Relaxed surfaces of NiC4N6 (P42/mnm)

Miller indices refer to the conventional cell with roughly a = 6.6 Å, c = 7.2 Å. A slab's termination, or an adsorbate's site, needn't be the most stable one. Unless it was free, the lattice is the bulk crystal's, which may come from another functional.

A (110) slab (24 C, 36 N and 6 Ni atoms, net moment 12 μB), relaxed in r2SCAN:
66
Lattice="7.2843 0 0 0 9.4169 0 0 0 28.5015" pbc="T T F"
N 0 0 7.05
C 1.124 0 7.679
C 6.161 0 7.679
N 2.186 0 8.159
N 5.099 0 8.159
Ni 3.642 0 9.524
N 3.642 2.2 9.529
C 2.512 2.845 9.493
C 4.773 2.845 9.493
N 1.461 3.342 9.465
N 5.824 3.342 9.465
N 1.461 6.075 9.465
N 5.824 6.075 9.465
C 2.512 6.572 9.493
C 4.773 6.572 9.493
N 3.642 7.217 9.529
Ni 0 4.708 9.634
N 2.177 0 10.94
N 5.107 0 10.94
C 1.129 0 11.44
C 6.155 0 11.44
N 0 4.708 11.699
N 0 0 12.096
C 1.129 4.708 12.355
C 6.155 4.708 12.355
N 2.171 4.708 12.864
N 5.113 4.708 12.864
Ni 0 0 14.251
N 1.47 1.394 14.251
N 5.814 1.394 14.251
C 2.515 1.898 14.251
C 4.769 1.898 14.251
N 3.642 2.556 14.251
Ni 3.642 4.708 14.251
N 3.642 6.861 14.251
C 2.515 7.519 14.251
C 4.769 7.519 14.251
N 1.47 8.023 14.251
N 5.814 8.023 14.251
N 2.171 4.708 15.638
N 5.113 4.708 15.638
C 1.129 4.708 16.147
C 6.155 4.708 16.147
N 0 0 16.406
N 0 4.708 16.803
C 1.129 0 17.061
C 6.155 0 17.061
N 2.177 0 17.561
N 5.107 0 17.561
Ni 0 4.708 18.867
Ni 3.642 0 18.978
N 3.642 2.2 18.973
C 2.512 2.845 19.008
C 4.773 2.845 19.008
N 1.461 3.342 19.037
N 5.824 3.342 19.037
N 1.461 6.075 19.037
N 5.824 6.075 19.037
C 2.512 6.572 19.008
C 4.773 6.572 19.008
N 3.642 7.217 18.973
N 2.186 0 20.342
N 5.099 0 20.342
C 1.124 0 20.822
C 6.161 0 20.822
N 0 0 21.451

A (100) slab (16 C, 24 N and 4 Ni atoms, net moment 8 μB), relaxed in r2SCAN:
44
Lattice="6.6587 0 0 0 7.2843 0 0 0 27.5776" pbc="T T F"
N 1.973 3.642 7.463
C 1.417 2.513 7.73
C 1.417 4.772 7.73
N 0.996 1.441 7.923
N 0.996 5.843 7.923
Ni 0.056 0 8.909
N 5.527 1.455 9.648
N 5.527 5.829 9.648
C 5.178 2.51 9.99
C 5.178 4.775 9.99
N 4.719 3.642 10.446
N 1.372 0 10.518
C 1.882 1.128 10.934
C 1.882 6.156 10.934
N 2.278 2.169 11.26
N 2.278 5.116 11.26
Ni 3.364 3.642 12.127
N 4.444 2.171 13.006
N 4.444 5.113 13.006
C 4.824 1.126 13.339
C 4.824 6.158 13.339
N 5.315 0 13.777
N 1.986 3.642 13.801
C 1.495 2.516 14.238
C 1.495 4.769 14.238
N 1.114 1.471 14.572
N 1.114 5.813 14.572
Ni 0.035 0 15.451
N 5.607 1.474 16.317
N 5.607 5.811 16.317
C 5.211 2.514 16.643
C 5.211 4.77 16.643
N 1.39 0 17.131
N 4.701 3.642 17.06
C 1.849 1.133 17.588
C 1.849 6.152 17.588
N 2.197 2.187 17.929
N 2.197 5.097 17.929
Ni 3.386 3.642 18.668
N 4.326 2.201 19.655
N 4.326 5.083 19.655
C 4.746 1.13 19.847
C 4.746 6.155 19.847
N 5.302 0 20.115

A (210) slab (32 C, 48 N and 8 Ni atoms, net moment 16 μB), relaxed in r2SCAN with the first 39 atoms held:
88
Lattice="7.2843 0 0 0 14.8894 0 0 0 27.7563" pbc="T T F"
C 1.127 12.801 11.21
C 6.157 12.801 11.21
N 1.47 4.298 11.34
N 5.814 4.298 11.34
C 2.515 4.777 11.5
C 4.769 4.777 11.5
N 3.642 5.399 11.707
N 0 12.593 11.833
Ni 3.642 7.445 12.389
N 0 2.296 12.946
N 3.642 9.49 13.071
C 2.515 10.112 13.278
C 4.769 10.112 13.278
N 1.47 10.592 13.438
N 5.814 10.592 13.438
C 1.127 2.089 13.568
C 6.157 2.089 13.568
N 2.172 7.005 13.709
N 5.112 7.005 13.709
Ni 0 11.912 13.878
N 2.172 1.929 14.047
N 5.112 1.929 14.047
C 1.127 6.845 14.188
C 6.157 6.845 14.188
N 1.47 13.231 14.318
N 5.814 13.231 14.318
C 2.515 13.711 14.478
C 4.769 13.711 14.478
N 3.642 14.333 14.685
N 0 6.638 14.811
Ni 3.642 1.489 15.367
N 0 11.23 15.924
N 3.642 3.534 16.049
C 2.515 4.157 16.256
C 4.769 4.157 16.256
N 1.47 4.636 16.416
N 5.814 4.636 16.416
C 1.127 11.022 16.546
C 6.157 11.022 16.546
N 0 14.215 7.05
N 3.642 6.652 7.369
C 2.512 7.265 7.424
C 4.772 7.265 7.424
N 1.439 7.723 7.46
N 5.845 7.723 7.46
C 1.123 14.038 7.654
C 6.161 14.038 7.654
Ni 0 8.97 8.026
N 2.186 13.908 8.116
N 5.099 13.908 8.116
N 1.456 10.332 8.288
N 5.829 10.332 8.288
C 2.51 10.791 8.457
C 4.775 10.791 8.457
N 3.642 11.393 8.684
Ni 3.642 13.437 9.398
N 0 8.344 10.011
N 3.642 0.636 10.123
C 2.512 1.261 10.271
C 4.772 1.261 10.271
N 1.459 1.743 10.382
N 5.825 1.743 10.382
C 1.128 8.088 10.613
C 6.156 8.088 10.613
N 2.174 12.972 10.738
N 5.11 12.972 10.738
Ni 0 2.955 11.008
N 2.169 7.884 11.084
N 5.116 7.884 11.084
N 2.184 1.053 16.679
N 5.1 1.053 16.679
Ni 0 5.953 16.741
C 1.123 0.726 17.037
C 6.161 0.726 17.037
N 2.181 10.858 17.008
N 5.104 10.858 17.008
N 1.459 7.18 17.383
N 5.825 7.18 17.383
N 0 0.312 17.514
C 2.509 7.663 17.502
C 4.776 7.663 17.502
N 3.642 8.289 17.662
Ni 3.642 10.288 18.278
N 2.203 10.059 19.62
N 5.081 10.059 19.62
C 1.13 9.903 20.051
C 6.154 9.903 20.051
N 0 9.698 20.629

A (101) slab (24 C, 36 N and 6 Ni atoms, net moment 12 μB), relaxed in r2SCAN:
66
Lattice="6.6587 0 0 0 9.8691 0 0 0 30.2029" pbc="T T F"
N 3.125 4.748 8.418
N 0.204 9.683 8.418
C 6.066 0.525 8.869
C 3.922 5.46 8.869
N 5.125 1.306 9.41
N 4.863 6.24 9.41
C 5.514 2.517 9.678
C 4.474 7.452 9.678
N 5.841 3.601 9.944
N 4.147 8.535 9.944
Ni 3.452 0.427 10.376
N 2.486 2.146 10.448
Ni 6.536 5.361 10.376
N 0.843 7.081 10.448
C 2.125 3.186 10.818
C 1.204 8.12 10.818
N 1.67 4.347 11.208
N 1.66 9.281 11.208
N 4.136 0.689 12.19
N 5.852 5.623 12.19
C 2.179 4.876 12.288
C 1.151 9.81 12.288
C 4.477 1.257 13.142
C 5.511 6.191 13.142
N 0.754 0.477 13.24
N 2.575 5.412 13.24
N 4.935 1.789 14.236
N 5.053 6.723 14.236
C 4.525 2.966 14.616
C 5.463 7.9 14.616
N 4.22 4.009 15.021
N 5.768 8.944 15.021
Ni 0 0.884 15.101
Ni 3.329 5.818 15.101
N 0.891 2.693 15.182
N 2.439 7.628 15.182
C 1.196 3.737 15.587
C 2.134 8.671 15.587
N 1.605 4.913 15.967
N 1.724 9.848 15.967
N 5.905 1.29 16.963
N 4.083 6.225 16.963
C 2.182 0.511 17.061
C 1.147 5.445 17.061
C 5.508 1.827 17.915
C 4.48 6.761 17.915
N 2.522 1.079 18.013
N 0.807 6.014 18.013
N 4.999 2.355 18.995
N 4.989 7.29 18.995
C 5.454 3.516 19.385
C 4.534 8.451 19.385
Ni 3.206 1.341 19.827
N 5.816 4.556 19.755
Ni 0.123 6.276 19.827
N 4.172 9.49 19.755
N 2.512 3.101 20.259
N 0.818 8.036 20.259
C 2.185 4.185 20.525
C 1.144 9.119 20.525
N 1.534 0.462 20.793
N 1.796 5.396 20.793
C 0.593 1.242 21.334
C 2.736 6.177 21.334
N 6.454 1.954 21.785
N 3.534 6.889 21.785

A (201) slab (32 C, 48 N and 8 Ni atoms, net moment 16 μB), relaxed in r2SCAN:
88
Lattice="6.6587 0 0 0 16.0182 0 0 0 27.6227" pbc="T T F"
N 0.499 8.188 8.158
N 0.961 10.579 8.233
N 0.195 0.783 8.294
C 0.704 9.345 8.265
C 6.084 1.586 8.624
C 5.54 3.725 8.934
N 5.808 4.859 8.86
N 5.181 2.485 9.027
Ni 0.003 6.565 8.987
C 0.779 11.447 9.168
N 3.879 11.721 9.487
N 2.592 3.623 9.677
C 2.227 4.719 9.787
N 1.769 5.943 9.838
C 4.267 12.725 9.922
N 0.652 12.292 9.956
Ni 3.477 1.913 10.207
N 4.118 0.084 10.28
C 4.414 14.976 10.352
N 4.839 13.77 10.504
N 5.945 7.373 10.586
C 2.278 6.788 10.707
N 0.857 15.02 11.126
C 1.219 0.099 11.179
N 1.672 1.331 11.2
C 5.597 8.256 11.259
N 2.653 7.595 11.448
Ni 6.65 13.257 11.583
N 4.151 2.76 11.834
C 1.155 2.157 12.07
N 5.115 9.126 12.085
C 5.53 10.366 12.093
N 5.844 11.478 12.176
C 4.461 3.591 12.58
N 2.494 10.31 12.645
C 2.201 11.433 12.679
N 1.809 12.674 12.67
N 0.745 2.955 12.809
Ni 3.353 8.564 13.123
N 5.959 14.168 13.255
N 4.902 4.429 13.47
C 4.485 5.662 13.503
N 4.182 6.777 13.611
C 2.27 13.482 13.586
N 0.853 5.633 14.012
C 5.599 14.947 14.037
C 1.155 6.749 14.12
N 1.572 7.982 14.153
N 2.629 14.26 14.368
Ni 0.024 3.847 14.5
N 4.074 9.456 14.814
C 5.53 0.977 14.944
N 5.823 2.101 14.977
C 1.132 8.82 15.042
N 5.138 15.755 14.953
N 2.514 0.933 15.446
C 2.201 2.045 15.53
N 1.785 3.285 15.538
C 4.484 10.254 15.553
N 0.821 9.651 15.789
Ni 3.32 15.171 16.039
N 5.983 4.815 16.175
C 2.267 4.155 16.364
N 5.001 11.079 16.423
C 4.548 12.312 16.444
N 4.186 13.409 16.497
C 5.607 5.623 16.916
N 2.616 5.037 17.037
N 1.51 14.659 17.119
N 0.789 12.326 17.343
C 1.085 13.453 17.271
Ni 0.147 10.498 17.416
N 3.982 0.119 17.667
C 0.938 15.704 17.7
N 5.098 6.468 17.785
C 5.556 7.691 17.836
N 5.922 8.787 17.946
N 0.549 0.69 18.135
C 4.109 0.963 18.455
Ni 3.332 5.845 18.636
N 1.851 9.925 18.596
C 2.211 8.686 18.689
N 2.478 7.552 18.763
C 2.755 10.825 18.999
N 3.524 11.627 19.329
N 4.291 1.832 19.39
C 4.033 3.065 19.358
N 3.828 4.222 19.465

A (211) slab (32 C, 48 N and 8 Ni atoms, net moment 16 μB), relaxed in r2SCAN:
88
Lattice="9.8691 0 0 -0.8838 11.8726 0 0 0 25.8351" pbc="T T F"
N 6.098 8.13 7.218
C 7.096 7.792 7.703
N 2.996 7.123 7.913
C 2.015 7.925 8.05
N 1.097 8.652 8.086
C 8.686 6.301 8.322
N 8.272 7.531 8.276
N 9.114 5.217 8.377
N 7.753 2.417 8.683
C 3.764 6.827 8.902
Ni 9.61 3.435 9.033
Ni -0.515 9.222 8.955
C 7.361 1.382 9.053
N 0.475 1.588 9.115
N 7.76 10.29 9.16
C 1.017 0.57 9.263
C 6.975 11.136 9.28
N 0.682 11.269 9.4
N 6.963 0.197 9.461
N 1.639 4.019 9.592
N 4.477 6.497 9.762
C 1.92 11.252 9.831
C 2.655 3.896 10.145
N 3.015 11.203 10.217
N 3.798 3.839 10.775
N -0.139 8.587 10.758
C 4.4 2.694 10.935
N 8.876 3.809 10.903
N 6.659 4.882 10.918
C 7.693 4.36 10.976
N 5.017 1.729 11.131
Ni 4.697 11.667 11.272
N 5.207 9.695 11.415
Ni 4.854 5.647 11.504
C 0.391 8.067 11.65
C 5.584 8.658 11.78
C 9.402 3.107 11.863
N 5.937 7.457 12.157
N 3.115 6.388 12.277
N 7.249 0.134 12.406
C 2.096 6.912 12.458
N 0.111 2.448 12.623
N 0.944 7.497 12.685
C 7.037 7.274 12.831
C 7.325 11.733 13.004
N 5.265 4.686 13.212
N 3.548 11.51 13.15
C 3.281 0.223 13.377
N 7.997 7 13.429
N 2.261 0.747 13.559
N 8.425 11.55 13.678
C 5.843 4.028 13.972
C 8.778 10.349 14.055
C 4.102 10.94 14.185
Ni 0.522 1.488 14.331
N 9.155 9.312 14.42
Ni -0.204 7.34 14.563
N 0.359 5.406 14.704
N 8.586 2.253 14.917
C 7.553 2.775 14.859
N 6.37 3.326 14.932
C 0.976 4.44 14.9
N 1.578 3.295 15.06
N 4.632 10.42 15.077
N 1.478 7.805 15.618
C 2.722 3.239 15.69
C 2.572 7.755 16.004
N 0.9 0.638 16.073
N 3.738 3.116 16.243
N 8.282 6.938 16.374
N 3.81 7.738 16.435
C 4.359 6.565 16.572
C 7.387 7.871 16.556
N 4.902 5.546 16.72
N 6.602 8.717 16.675
Ni 5.636 3.7 16.802
C 7.885 5.752 16.782
C 1.612 0.308 16.933
Ni 5.008 9.785 16.88
N 7.492 4.718 17.152
C 6.56 0.834 17.513
N 6.131 1.918 17.458
N 6.09 11.477 17.559
N 3.395 10.356 17.749
C 2.478 11.083 17.785
N 2.38 0.012 17.922
C 7.265 11.216 18.133
N 8.264 10.877 18.617
